Relaxed point defects in In2Si2O7 (C2/m)

Each is one defect in a periodic cell, named by the atoms that it adds and removes. Nearby atoms may have rearranged, and its site needn't be the most stable one. Unless it was free, the lattice is the bulk crystal's, which may come from another functional.

O in place of one Si atom (In16O57Si15, charge -6), loosely relaxed in r2SCAN:
88
Lattice="4.5454 0 9.1935 6.6506 8.6335 0.0102 -6.6506 8.6335 -0.0102" pbc="T T T"
In 0.045 5.965 0.009
In -3.521 10.24 0.032
In -3.33 6.947 0.071
In 3.405 7.002 0.068
In 3.322 10.227 0.067
In 0.043 14.979 0.594
O 1.223 1.256 0.711
O 4.599 5.483 0.808
O 4.715 11.58 0.913
O -1.946 5.577 0.962
O 1.346 7.293 1.028
O 1.258 9.918 0.991
O -2.088 11.525 1.029
O -2.673 8.674 1.119
O 0.461 4.309 1.298
O 4.043 8.628 1.314
O 0.384 12.907 1.349
O 1.868 15.299 1.514
Si -2.251 4.237 1.837
Si -2.332 12.907 1.835
Si 0.894 8.606 1.924
O 2.835 12.707 2.222
O 2.783 4.497 2.274
O -0.632 8.541 2.336
O 5.923 7.205 2.383
Si 1.238 4.367 2.723
Si -2.311 8.71 2.732
Si 1.299 12.828 2.68
Si 4.897 8.61 2.814
O -4.104 8.972 3.1
O -1.456 4.253 3.244
O 1.712 8.597 3.308
O 6.239 9.422 3.309
O -1.546 12.967 3.254
O 3.98 10.086 3.387
O -2.403 7.207 3.463
O 0.918 11.482 3.522
O 0.869 5.725 3.553
O 1.096 3.101 3.695
O -2.11 10.055 3.675
O 1.051 13.994 3.774
In 2.044 15.77 3.767
O 4.126 7.535 3.889
In 5.614 6.118 4.33
In 5.632 11.095 4.425
In -1.133 5.939 4.59
In 2.213 7.001 4.616
In 2.315 10.26 4.573
In 2.319 1.65 4.663
In -0.954 11.383 4.657
O 6.949 7.379 5.434
O 3.509 5.629 5.577
O 0.209 7.317 5.557
O 3.616 11.601 5.609
O 3.68 14.3 5.573
O 3.64 2.982 5.657
O 0.363 10.019 5.67
O 6.051 4.484 5.84
O 7.079 10.097 5.807
O 9.328 8.518 5.889
O 6.085 12.854 5.858
O 2.666 8.624 5.963
Si 6.71 8.643 6.435
Si 3.267 4.323 6.498
Si -0.026 8.647 6.471
Si 3.395 12.99 6.462
O 5.116 8.693 6.803
O -1.595 8.774 6.811
O 1.809 13.073 6.83
O 1.733 4.277 6.975
Si 6.908 4.439 7.229
Si 3.571 8.646 7.301
Si 10.152 8.611 7.268
Si 6.782 12.946 7.326
O 4.129 4.337 7.88
O 0.765 8.54 7.87
O 7.401 8.548 7.921
O 4.166 12.942 7.881
O -0.042 11.719 8.043
O 3.104 1.356 8.059
O -0.12 5.703 8.115
O 6.577 5.753 8.151
O 3.322 7.283 8.166
O 3.237 9.977 8.163
O 6.557 11.619 8.283
O 3.366 15.964 8.273
In 4.554 2.6 9.111
In 4.496 11.331 9.167

O in place of one Si atom (In16O57Si15, charge -5, atomic moments summing to 0.9 μB), loosely relaxed in r2SCAN:
88
Lattice="4.5454 0 9.1935 6.6506 8.6335 0.0102 -6.6506 8.6335 -0.0102" pbc="T T T"
In -0.001 5.989 0.007
In -3.462 10.274 0.036
In 3.321 7.021 0.068
In 3.311 10.278 0.074
In 0.004 14.861 0.386
O 1.344 1.475 0.876
O 4.548 5.561 0.897
O 4.712 11.59 0.947
O -1.954 5.603 0.956
O 1.314 7.318 1.042
O 1.29 9.963 1.025
O -2.02 11.568 0.992
O -2.745 8.636 1.137
O 1.741 15.307 1.244
O 0.463 4.365 1.3
O 3.914 8.652 1.342
O 0.381 12.899 1.367
Si -2.253 4.273 1.836
Si -2.312 12.908 1.847
Si 0.886 8.646 1.936
O 2.84 12.754 2.236
O 2.803 4.329 2.314
O 5.893 7.279 2.273
O -0.651 8.629 2.285
Si 1.252 4.319 2.709
Si -2.354 8.634 2.729
Si 1.307 12.904 2.692
Si 4.792 8.582 2.771
O 6.211 9.321 3.1
O -1.46 4.245 3.249
O -4.122 8.647 3.24
O 1.701 8.628 3.333
O -1.509 13.005 3.252
O -2.234 7.166 3.529
O 4.047 10.022 3.531
O 1.023 3.024 3.642
O 0.951 5.66 3.594
O -2.232 10.078 3.566
O 0.938 11.578 3.574
O 1.106 14.151 3.709
O 4.135 7.444 3.834
In 5.709 6.132 4.326
In 5.659 11.09 4.412
In 2.331 1.61 4.526
In 2.387 15.622 4.466
In -1.004 5.886 4.6
In 2.235 7.003 4.634
In 2.268 10.299 4.603
In -1.005 11.369 4.595
O 6.977 7.339 5.545
O 3.686 2.925 5.602
O 3.479 5.607 5.601
O 0.245 7.325 5.557
O 0.282 10.006 5.61
O 3.729 14.349 5.611
O 7.048 10.034 5.696
O 3.519 11.665 5.65
O 6.038 4.493 5.81
O 6.05 12.771 5.821
O 2.675 8.66 5.937
O 9.337 8.569 5.962
Si 3.299 4.258 6.466
Si 6.682 8.649 6.468
Si -0.03 8.651 6.465
Si 3.345 13.035 6.515
O 5.092 8.693 6.799
O 1.773 13.305 6.814
O 1.759 4.03 6.881
O -1.588 8.698 6.878
Si 6.871 4.482 7.213
Si 6.838 12.868 7.248
Si 10.162 8.636 7.343
Si 3.545 8.663 7.3
O 0.791 8.614 7.845
O 4.123 4.313 7.873
O -0.008 5.675 7.902
O 7.387 8.618 7.937
O 4.112 13.021 7.938
O 0.02 11.727 7.988
O 3.149 1.367 8.138
O 3.28 7.295 8.146
O 6.499 5.772 8.163
O 3.247 9.996 8.169
O 6.511 11.594 8.241
O 3.257 15.956 8.264
In 4.595 2.634 9.147
In 1.186 6.949 9.18
In 4.513 11.335 9.186
